Relaxed structures: I4/mcm FeSn2(100) on Fm-3m Al(111)

3 cells of FeSn2(100) on 15 of Al(111), with [01-1] along [01-1]; the film is strained by +0.4% and −1.7% in the plane and +0.7% along its normal. The learned potential PET-MAD placed the film on the substrate, for up to three pairs of terminations. DFT then relaxed up to 6 Å on each side of the interface, with the rest of the substrate held and the rest of the film rigid, and the same atoms of each slab alone.

The interface (90 Al, 24 Fe and 48 Sn atoms), relaxed in r2SCAN+rVV10:
162
Lattice="-4.219 -7.3076 0 9.8444 -7.3076 0 0 0 40.32" pbc="T T F"
Al 2.811 -11.376 7.447
Al 5.624 -11.376 7.447
Al -1.408 -8.941 7.447
Al 1.405 -8.941 7.447
Al 4.217 -8.941 7.447
Al 7.03 -8.941 7.447
Al -2.814 -6.505 7.447
Al -0.002 -6.505 7.447
Al 2.811 -6.505 7.447
Al 5.624 -6.505 7.447
Al 8.436 -6.505 7.447
Al -1.408 -4.069 7.447
Al 1.405 -4.069 7.447
Al 4.217 -4.069 7.447
Al -0.002 -1.633 7.447
Al 5.627 -12.995 9.765
Al 1.408 -10.56 9.765
Al 4.221 -10.56 9.765
Al 7.033 -10.559 9.765
Al -2.811 -8.124 9.765
Al 0.002 -8.124 9.765
Al 2.814 -8.124 9.765
Al 5.627 -8.124 9.765
Al 8.44 -8.124 9.765
Al -1.405 -5.688 9.765
Al 1.408 -5.688 9.765
Al 4.221 -5.688 9.765
Al 7.033 -5.688 9.765
Al 0.002 -3.252 9.765
Al 2.814 -3.252 9.765
Al 4.219 -12.179 12.062
Al 0 -9.744 12.062
Al 2.813 -9.743 12.062
Al 5.625 -9.743 12.062
Al -1.406 -7.308 12.062
Al 1.406 -7.308 12.062
Al 4.219 -7.308 12.062
Al 7.032 -7.308 12.062
Al -2.813 -4.872 12.062
Al 0 -4.872 12.062
Al 2.813 -4.872 12.062
Al 5.625 -4.872 12.062
Al -1.406 -2.436 12.062
Al 1.406 -2.436 12.062
Al 0 0 12.062
Al 2.813 -11.367 14.358
Al 5.625 -11.367 14.358
Al -1.406 -8.932 14.358
Al 1.406 -8.932 14.358
Al 4.219 -8.932 14.358
Al 7.032 -8.931 14.358
Al -2.813 -6.496 14.358
Al 0 -6.496 14.358
Al 2.813 -6.496 14.358
Al 5.625 -6.496 14.358
Al 8.438 -6.496 14.358
Al -1.406 -4.06 14.358
Al 1.406 -4.06 14.358
Al 4.219 -4.06 14.358
Al 0 -1.624 14.358
Al 5.608 -12.973 16.637
Al 4.226 -10.54 16.608
Al 2.807 -8.098 16.597
Al 8.395 -8.102 16.64
Al -1.457 -5.693 16.631
Al 1.377 -5.668 16.587
Al -0.003 -3.227 16.622
Al 1.337 -10.56 16.656
Al 7.014 -10.557 16.656
Al -0.073 -8.156 16.654
Al -2.856 -8.122 16.683
Al 4.175 -5.711 16.74
Al 6.993 -5.696 16.675
Al 5.582 -8.114 16.772
Al 2.772 -3.238 16.75
Al 2.814 -9.733 18.771
Al 1.331 -7.367 18.756
Al -0.061 -4.98 18.848
Al 5.534 -14.513 18.903
Al 4.221 -12.1 18.884
Al -1.367 -2.559 18.885
Al -1.462 -7.289 19.027
Al 5.654 -4.916 19.007
Al 2.713 -4.796 19.013
Al 7.009 -12.197 19.056
Al 5.66 -9.805 19.065
Al 7.03 -7.484 19.138
Al 1.366 -2.265 19.137
Al 0.088 -9.804 19.308
Al 4.04 -7.222 19.385
Fe 2.944 -11.099 20.8
Fe 2.099 -8.549 20.773
Fe 8.191 -6.199 20.84
Fe 1.261 -6.018 20.767
Fe 0.245 -3.617 20.814
Fe -0.71 -1.257 20.809
Sn 7.486 -10.639 21.563
Sn 4.622 -9.04 21.618
Sn -0.425 -8.086 21.614
Sn -3.277 -6.5 21.564
Sn 5.616 -5.862 21.643
Sn 2.825 -3.978 21.669
Sn -0.289 -5.258 22.848
Sn 4.498 -11.871 22.861
Sn 1.556 -10.186 22.867
Sn 7.657 -7.796 22.884
Sn 2.643 -6.944 22.869
Sn 0.773 -2.035 22.879
Fe 6.075 -9.808 23.904
Fe 5.148 -7.38 23.931
Fe -1.871 -7.328 23.899
Fe -2.816 -4.92 23.906
Fe 4.211 -4.917 23.914
Fe 3.278 -2.461 23.935
Sn 5.421 -14.27 24.981
Sn 3.528 -9.407 24.977
Sn 0.67 -7.731 24.978
Sn 6.752 -5.306 24.982
Sn 1.668 -4.526 24.983
Sn -1.217 -2.873 24.978
Sn 5.574 -11.397 26.164
Sn 0.506 -10.612 26.164
Sn 6.6 -8.176 26.164
Sn 3.698 -6.526 26.164
Sn -1.369 -5.741 26.164
Sn 1.823 -1.654 26.164
Fe 3.04 -11.005 27.229
Fe 2.102 -8.569 27.229
Fe 1.165 -6.133 27.229
Fe 8.196 -6.133 27.229
Fe 0.227 -3.697 27.229
Fe -0.71 -1.261 27.229
Sn 7.538 -10.612 28.293
Sn 4.636 -8.961 28.293
Sn -0.431 -8.176 28.293
Sn -3.333 -6.526 28.293
Sn 5.663 -5.74 28.293
Sn 2.761 -4.09 28.293
Sn 4.491 -11.83 29.466
Sn 1.589 -10.179 29.466
Sn 7.683 -7.743 29.466
Sn 2.616 -6.958 29.466
Sn -0.286 -5.308 29.466
Sn 0.74 -2.087 29.466
Fe 6.087 -9.787 30.53
Fe -1.882 -7.351 30.53
Fe 5.149 -7.351 30.53
Fe -2.82 -4.915 30.53
Fe 4.212 -4.915 30.53
Fe 3.274 -2.479 30.53
Sn 5.428 -14.266 31.594
Sn 3.553 -9.394 31.594
Sn 0.651 -7.744 31.594
Sn 6.745 -5.308 31.594
Sn 1.678 -4.522 31.594
Sn -1.224 -2.872 31.594
Sn 5.574 -11.397 32.767
Sn 0.506 -10.612 32.767
Sn 6.6 -8.176 32.767
Sn 3.698 -6.526 32.767
Sn -1.369 -5.741 32.767
Sn 1.823 -1.654 32.767

The strained slab of I4/mcm FeSn2(100) alone (24 Fe and 48 Sn atoms), relaxed in r2SCAN+rVV10:
72
Lattice="-4.219 -7.3076 0 9.8444 -7.3076 0 0 0 25.6" pbc="T T F"
Fe 4.102 -13.378 7.002
Fe 3.171 -10.921 7.008
Fe 2.227 -8.506 7.002
Fe 1.296 -6.05 7.008
Fe 0.352 -3.635 7.002
Fe -0.58 -1.178 7.008
Sn 7.551 -10.573 7.602
Sn 4.839 -8.867 7.611
Sn -0.419 -8.137 7.602
Sn -3.131 -6.432 7.611
Sn 5.675 -5.702 7.602
Sn 2.964 -3.996 7.611
Sn 4.708 -11.738 8.998
Sn 1.621 -10.138 9.008
Sn 7.715 -7.702 9.008
Sn 2.832 -6.867 8.998
Sn -0.254 -5.266 9.008
Sn 0.957 -1.995 8.998
Fe -0.825 -9.723 10.013
Fe 6.209 -9.72 10
Fe -1.761 -7.284 10
Fe 5.269 -7.287 10.013
Fe -2.7 -4.851 10.013
Fe 4.334 -4.848 10
Sn 5.535 -14.208 11.076
Sn 3.66 -9.336 11.076
Sn 0.79 -7.672 11.063
Sn 6.884 -5.236 11.063
Sn 1.785 -4.465 11.076
Sn -1.085 -2.801 11.063
Sn 5.692 -11.333 12.268
Sn 0.624 -10.548 12.268
Sn 6.718 -8.112 12.268
Sn 3.816 -6.461 12.268
Sn -1.251 -5.676 12.268
Sn 1.941 -1.59 12.268
Fe 4.095 -13.376 13.332
Fe 3.158 -10.941 13.332
Fe 2.22 -8.505 13.332
Fe 1.283 -6.069 13.332
Fe 0.345 -3.633 13.332
Fe -0.593 -1.197 13.332
Sn 7.656 -10.548 14.396
Sn 4.754 -8.897 14.396
Sn -0.314 -8.112 14.396
Sn -3.215 -6.461 14.396
Sn 5.781 -5.676 14.396
Sn 2.879 -4.026 14.396
Sn 4.609 -11.766 15.569
Sn 1.707 -10.115 15.569
Sn 7.801 -7.679 15.569
Sn 2.734 -6.894 15.569
Sn -0.168 -5.243 15.569
Sn 0.858 -2.022 15.569
Fe -0.827 -9.723 16.634
Fe 6.205 -9.723 16.634
Fe -1.764 -7.287 16.634
Fe 5.267 -7.287 16.634
Fe -2.702 -4.851 16.634
Fe 4.33 -4.851 16.634
Sn 5.546 -14.202 17.698
Sn 3.671 -9.33 17.698
Sn 0.769 -7.679 17.698
Sn 6.863 -5.243 17.698
Sn 1.796 -4.458 17.698
Sn -1.106 -2.808 17.698
Sn 5.692 -11.333 18.871
Sn 0.624 -10.548 18.871
Sn 6.718 -8.112 18.871
Sn 3.816 -6.461 18.871
Sn -1.251 -5.676 18.871
Sn 1.941 -1.59 18.871

The interface (90 Al, 24 Fe and 48 Sn atoms), relaxed in r2SCAN+rVV10:
162
Lattice="-4.219 -7.3076 0 9.8444 -7.3076 0 0 0 40.32" pbc="T T F"
Al 2.811 -11.376 7.148
Al 5.624 -11.376 7.148
Al -1.408 -8.941 7.148
Al 1.405 -8.941 7.148
Al 4.217 -8.941 7.148
Al 7.03 -8.941 7.148
Al -2.814 -6.505 7.148
Al -0.002 -6.505 7.148
Al 2.811 -6.505 7.148
Al 5.624 -6.505 7.148
Al 8.436 -6.505 7.148
Al -1.408 -4.069 7.148
Al 1.405 -4.069 7.148
Al 4.217 -4.069 7.148
Al -0.002 -1.633 7.148
Al 5.627 -12.995 9.466
Al 1.408 -10.56 9.466
Al 4.221 -10.56 9.466
Al 7.033 -10.559 9.466
Al -2.811 -8.124 9.466
Al 0.002 -8.124 9.466
Al 2.814 -8.124 9.466
Al 5.627 -8.124 9.466
Al 8.44 -8.124 9.466
Al -1.405 -5.688 9.466
Al 1.408 -5.688 9.466
Al 4.221 -5.688 9.466
Al 7.033 -5.688 9.466
Al 0.002 -3.252 9.466
Al 2.814 -3.252 9.466
Al 4.219 -12.179 11.763
Al 0 -9.744 11.763
Al 2.813 -9.743 11.763
Al 5.625 -9.743 11.763
Al -1.406 -7.308 11.763
Al 1.406 -7.308 11.763
Al 4.219 -7.308 11.763
Al 7.032 -7.308 11.763
Al -2.813 -4.872 11.763
Al 0 -4.872 11.763
Al 2.813 -4.872 11.763
Al 5.625 -4.872 11.763
Al -1.406 -2.436 11.763
Al 1.406 -2.436 11.763
Al 0 0 11.763
Al 2.813 -11.367 14.059
Al 5.625 -11.367 14.059
Al -1.406 -8.932 14.059
Al 1.406 -8.932 14.059
Al 4.219 -8.932 14.059
Al 7.032 -8.931 14.059
Al -2.813 -6.496 14.059
Al 0 -6.496 14.059
Al 2.813 -6.496 14.059
Al 5.625 -6.496 14.059
Al 8.438 -6.496 14.059
Al -1.406 -4.06 14.059
Al 1.406 -4.06 14.059
Al 4.219 -4.06 14.059
Al 0 -1.624 14.059
Al 2.807 -8.152 16.327
Al 5.639 -8.215 16.287
Al 8.456 -8.169 16.325
Al 1.336 -5.705 16.308
Al 6.97 -5.686 16.347
Al 4.218 -5.615 16.258
Al -0.084 -3.259 16.338
Al 2.829 -3.22 16.322
Al 5.631 -12.936 16.434
Al 4.264 -10.594 16.41
Al 1.409 -10.531 16.442
Al -2.805 -8.115 16.421
Al -0.046 -8.122 16.41
Al -1.494 -5.678 16.357
Al 7.092 -10.537 17.324
Al 4.338 -7.105 18.419
Al 7.078 -7.536 18.491
Al -0.185 -4.884 18.545
Al 2.785 -4.908 18.477
Al 1.501 -7.349 18.564
Al 1.375 -2.537 18.577
Al 4.013 -12.268 18.688
Al 3.261 -9.599 18.722
Al -4.188 -7.31 18.689
Al 7.608 -10.167 20.084
Al -2.488 -5.723 20.084
Al 5.79 -5.346 20.102
Al -0.399 -7.652 20.243
Al 3.476 -3.252 20.317
Al 5.291 -8.418 20.386
Sn 5.05 -11.268 21.1
Sn 1.895 -9.605 21.103
Sn 3.132 -6.299 21.104
Sn 1.222 -1.381 21.143
Sn 7.997 -7.251 21.159
Sn 0.056 -4.722 21.24
Fe -0.496 -9.163 22.326
Fe 6.537 -9.243 22.327
Fe -1.459 -6.758 22.311
Fe 5.577 -6.752 22.324
Fe -2.396 -4.324 22.282
Fe 4.679 -4.336 22.287
Sn 5.859 -13.668 23.234
Sn 2.988 -12.012 23.201
Sn 3.973 -8.809 23.235
Sn 1.095 -7.141 23.224
Sn 2.138 -3.913 23.244
Sn -0.779 -2.285 23.247
Sn 6.015 -10.809 24.48
Sn 0.948 -10.027 24.476
Sn -1.953 -8.358 24.49
Sn 7.029 -7.578 24.48
Sn 4.142 -5.936 24.477
Sn -0.939 -5.152 24.483
Fe 4.42 -12.851 25.504
Fe 3.477 -10.409 25.502
Fe 2.541 -7.98 25.508
Fe 1.606 -5.535 25.511
Fe 0.67 -3.106 25.508
Fe -0.271 -0.66 25.51
Sn 7.981 -10.017 26.583
Sn 5.08 -8.367 26.583
Sn 0.012 -7.581 26.583
Sn -2.89 -5.931 26.583
Sn 6.106 -5.146 26.583
Sn 3.204 -3.495 26.583
Sn 4.934 -11.235 27.756
Sn 2.032 -9.584 27.756
Sn 8.127 -7.148 27.756
Sn 3.059 -6.363 27.756
Sn 0.157 -4.713 27.756
Sn 1.184 -1.492 27.756
Fe -0.501 -9.192 28.82
Fe 6.53 -9.192 28.82
Fe -1.439 -6.756 28.82
Fe 5.593 -6.756 28.82
Fe -2.376 -4.32 28.82
Fe 4.655 -4.32 28.82
Sn 5.872 -13.671 29.884
Sn 2.97 -12.02 29.884
Sn 3.997 -8.799 29.884
Sn 1.095 -7.149 29.884
Sn 2.122 -3.928 29.884
Sn -0.78 -2.277 29.884
Sn 6.017 -10.802 31.058
Sn 0.95 -10.017 31.058
Sn -1.952 -8.367 31.058
Sn 7.044 -7.581 31.058
Sn 4.142 -5.931 31.058
Sn -0.926 -5.146 31.058
Fe 4.421 -12.846 32.122
Fe 3.483 -10.41 32.122
Fe 2.546 -7.974 32.122
Fe 1.608 -5.538 32.122
Fe 0.671 -3.102 32.122
Fe -0.267 -0.666 32.122
Sn 7.981 -10.017 33.186
Sn 5.08 -8.367 33.186
Sn 0.012 -7.581 33.186
Sn -2.89 -5.931 33.186
Sn 6.106 -5.146 33.186
Sn 3.204 -3.495 33.186

The strained slab of I4/mcm FeSn2(100) alone (24 Fe and 48 Sn atoms), relaxed in r2SCAN+rVV10:
72
Lattice="-4.219 -7.3076 0 9.8444 -7.3076 0 0 0 25.6" pbc="T T F"
Sn 5.294 -11.144 6.698
Sn 1.685 -9.673 6.696
Sn 7.779 -7.237 6.696
Sn 3.419 -6.272 6.698
Sn -0.19 -4.802 6.696
Sn 1.544 -1.4 6.698
Fe -0.496 -9.192 8.092
Fe 6.534 -9.19 8.063
Fe -1.435 -6.754 8.063
Fe 5.598 -6.756 8.092
Fe -2.372 -4.32 8.092
Fe 4.659 -4.318 8.063
Sn 5.836 -13.69 8.654
Sn 3.013 -11.999 8.653
Sn 3.961 -8.818 8.654
Sn 1.138 -7.127 8.653
Sn 2.086 -3.947 8.654
Sn -0.737 -2.255 8.653
Sn 5.998 -10.808 10.109
Sn 0.979 -10.009 10.11
Sn -1.972 -8.372 10.109
Sn 7.073 -7.573 10.11
Sn 4.123 -5.936 10.109
Sn -0.896 -5.138 10.11
Fe 4.426 -12.848 11.126
Fe 3.489 -10.409 11.127
Fe 2.551 -7.976 11.126
Fe 1.614 -5.537 11.127
Fe 0.676 -3.104 11.126
Fe -0.262 -0.665 11.127
Sn 7.984 -10.018 12.213
Sn 5.082 -8.367 12.213
Sn 0.015 -7.582 12.213
Sn -2.887 -5.931 12.213
Sn 6.109 -5.146 12.213
Sn 3.207 -3.495 12.213
Sn 4.937 -11.236 13.387
Sn 2.035 -9.585 13.387
Sn 8.129 -7.149 13.387
Sn 3.062 -6.364 13.387
Sn 0.16 -4.713 13.387
Sn 1.187 -1.492 13.387
Fe -0.499 -9.192 14.451
Fe 6.533 -9.192 14.451
Fe -1.436 -6.757 14.451
Fe 5.596 -6.757 14.451
Fe -2.374 -4.321 14.451
Fe 4.658 -4.321 14.451
Sn 5.874 -13.672 15.515
Sn 2.973 -12.021 15.515
Sn 3.999 -8.8 15.515
Sn 1.098 -7.149 15.515
Sn 2.124 -3.928 15.515
Sn -0.778 -2.277 15.515
Sn 6.02 -10.803 16.688
Sn 0.952 -10.018 16.688
Sn -1.95 -8.367 16.688
Sn 7.046 -7.582 16.688
Sn 4.145 -5.931 16.688
Sn -0.923 -5.146 16.688
Fe 4.424 -12.846 17.752
Fe 3.486 -10.41 17.752
Fe 2.548 -7.975 17.752
Fe 1.611 -5.539 17.752
Fe 0.673 -3.103 17.752
Fe -0.264 -0.667 17.752
Sn 7.984 -10.018 18.816
Sn 5.082 -8.367 18.816
Sn 0.015 -7.582 18.816
Sn -2.887 -5.931 18.816
Sn 6.109 -5.146 18.816
Sn 3.207 -3.495 18.816
